Relaxed structures from a DFT study of an adlayer of PF3 on Al/Ir-terminated IrAl(110)

They can include metastable forms and reference structures, such as a clean host or a free molecule. Learned potentials proposed many of the starting structures, and made any amorphous part.

A slab (Al32F21Ir32P7), relaxed in rev-vdW-DF2 with the first 32 atoms held:
92
Lattice="10.4141 0 0 -3.4714 9.8185 0 0 0 22.5" pbc="T T F"
Ir 0.868 1.227 6
Al 3.471 1.227 6
Ir 6.075 1.227 6
Al 8.678 1.227 6
Al 0 3.682 6
Ir 2.603 3.682 6
Al 5.207 3.682 6
Ir 7.81 3.682 6
Ir -0.868 6.136 6
Al 1.736 6.136 6
Ir 4.339 6.136 6
Al 6.943 6.136 6
Al -1.736 8.591 6
Ir 0.868 8.591 6
Al 3.471 8.591 6
Ir 6.075 8.591 6
Al 0 0 8.126
Ir 2.603 0 8.126
Al 5.207 0 8.126
Ir 7.81 0 8.126
Ir -0.868 2.455 8.126
Al 1.736 2.455 8.126
Ir 4.339 2.455 8.126
Al 6.943 2.455 8.126
Al -1.736 4.909 8.126
Ir 0.868 4.909 8.126
Al 3.471 4.909 8.126
Ir 6.075 4.909 8.126
Ir -2.603 7.364 8.126
Al 0 7.364 8.126
Ir 2.603 7.364 8.126
Al 5.207 7.364 8.126
Al 8.694 1.224 10.243
Ir 7.866 3.641 10.207
Al 0.018 3.668 10.236
Al 5.198 3.683 10.21
Al 1.736 6.15 10.242
Al 6.949 6.13 10.221
Ir 4.29 6.183 10.202
Al 3.466 8.611 10.248
Ir 0.884 1.203 10.287
Al 3.466 1.227 10.276
Ir 6.056 1.236 10.27
Ir 2.602 3.676 10.255
Ir -0.864 6.141 10.271
Al -1.738 8.575 10.287
Ir 0.856 8.596 10.287
Ir 6.09 8.587 10.275
Ir 6.053 4.899 12.171
Al 6.938 2.553 12.345
Al 8.657 4.829 12.316
Al 3.52 4.925 12.327
Al 5.241 7.327 12.333
Al 5.154 0.005 12.38
Ir 7.81 0.066 12.408
Al 1.768 2.459 12.382
Ir 0.909 4.92 12.423
Al -0.001 7.381 12.397
Al 6.938 9.739 12.408
Ir -0.805 2.445 12.488
Ir 4.32 2.491 12.525
Ir 2.684 7.379 12.489
Ir 7.792 7.229 12.581
Ir -0.907 9.785 12.589
P 7.193 0.574 14.469
P 0.618 5.362 14.528
F 6.888 2.17 14.583
P 3.209 7.265 14.624
F 5.694 0.074 14.739
P -0.588 2.26 14.666
P 4.37 2.952 14.68
P 7.512 6.506 14.66
F 0.242 6.916 14.718
F 7.48 4.931 14.833
P -1.004 9.7 14.779
F 4.452 8.133 15.092
F 9.969 0.772 15.195
F 3.795 5.922 15.178
F 3.061 3.526 15.316
F 5.333 4.042 15.254
F -0.64 4.826 15.283
F 0.71 2.815 15.354
F 6.241 6.781 15.53
F -2.226 8.999 15.471
F 2.34 1.184 15.634
F 0.104 9.069 15.692
F 4.663 1.925 15.845
F 8.865 2.703 15.835
F 1.514 5.288 15.812
F -1.923 6.738 15.876
F 2.36 7.64 15.899
F 7.579 0.489 15.999

A slab (Al32F24Ir32P8), relaxed in rev-vdW-DF2 with the first 32 atoms held:
96
Lattice="10.4141 0 0 -3.4714 9.8185 0 0 0 22.5" pbc="T T F"
Ir 0.868 1.227 6
Al 3.471 1.227 6
Ir 6.075 1.227 6
Al 8.678 1.227 6
Al 0 3.682 6
Ir 2.603 3.682 6
Al 5.207 3.682 6
Ir 7.81 3.682 6
Ir -0.868 6.136 6
Al 1.736 6.136 6
Ir 4.339 6.136 6
Al 6.943 6.136 6
Al -1.736 8.591 6
Ir 0.868 8.591 6
Al 3.471 8.591 6
Ir 6.075 8.591 6
Al 0 0 8.126
Ir 2.603 0 8.126
Al 5.207 0 8.126
Ir 7.81 0 8.126
Ir -0.868 2.455 8.126
Al 1.736 2.455 8.126
Ir 4.339 2.455 8.126
Al 6.943 2.455 8.126
Al -1.736 4.909 8.126
Ir 0.868 4.909 8.126
Al 3.471 4.909 8.126
Ir 6.075 4.909 8.126
Ir -2.603 7.364 8.126
Al 0 7.364 8.126
Ir 2.603 7.364 8.126
Al 5.207 7.364 8.126
Al 3.454 1.214 10.236
Ir 6.047 1.247 10.236
Ir 2.585 3.695 10.232
Al 5.214 3.703 10.236
Ir -0.821 6.103 10.238
Al 6.964 6.114 10.241
Al -1.707 8.579 10.241
Ir 0.872 1.224 10.257
Al 8.678 1.233 10.252
Al -0.001 3.656 10.27
Ir 7.826 3.672 10.274
Al 1.76 6.146 10.27
Ir 4.343 6.134 10.257
Ir 0.883 8.58 10.274
Al 3.465 8.59 10.252
Ir 6.094 8.578 10.251
Al 0.017 0.026 12.268
Al 5.171 0.002 12.338
Ir 7.749 0.044 12.311
Ir 4.263 2.509 12.332
Al 6.929 2.488 12.339
Ir -2.488 7.282 12.325
Al 5.189 7.339 12.268
Al 1.713 2.416 12.357
Al -1.676 4.851 12.37
Al 3.5 4.943 12.357
Al 0.075 7.327 12.37
Ir 0.911 4.879 12.458
Ir 6.161 4.886 12.561
Ir -0.817 9.745 12.561
Ir -0.822 2.395 12.673
Ir 2.675 7.34 12.674
F 5.499 7.607 14.119
F 6.812 9.463 14.119
F 5.386 0.272 14.259
F 6.747 2.194 14.26
P 7.146 7.835 14.29
P 7.037 0.546 14.415
P 3.873 2.784 14.444
P 0.639 5.072 14.593
P 6.293 4.999 14.805
P -0.88 9.584 14.805
P 9.507 2.167 14.944
F 2.405 2.402 14.901
F 3.744 4.296 14.901
P 2.863 7.497 14.946
F -0.764 4.692 15.171
F 0.53 6.521 15.171
F 7.621 5.634 15.402
F -1.036 8.119 15.402
F 1.427 0.345 15.705
F 9.224 0.787 15.703
F 5.357 5.904 15.704
F 4.07 8.222 15.705
F 4.546 2.308 15.771
F 8.424 2.891 15.832
F 1.45 4.498 15.795
F 1.82 8.277 15.833
F 3.668 0.179 15.856
F 0.285 2.5 15.895
F 6.261 3.846 15.855
F 2.945 6.262 15.897
F 6.966 7.962 15.862
F 6.789 0.722 15.996
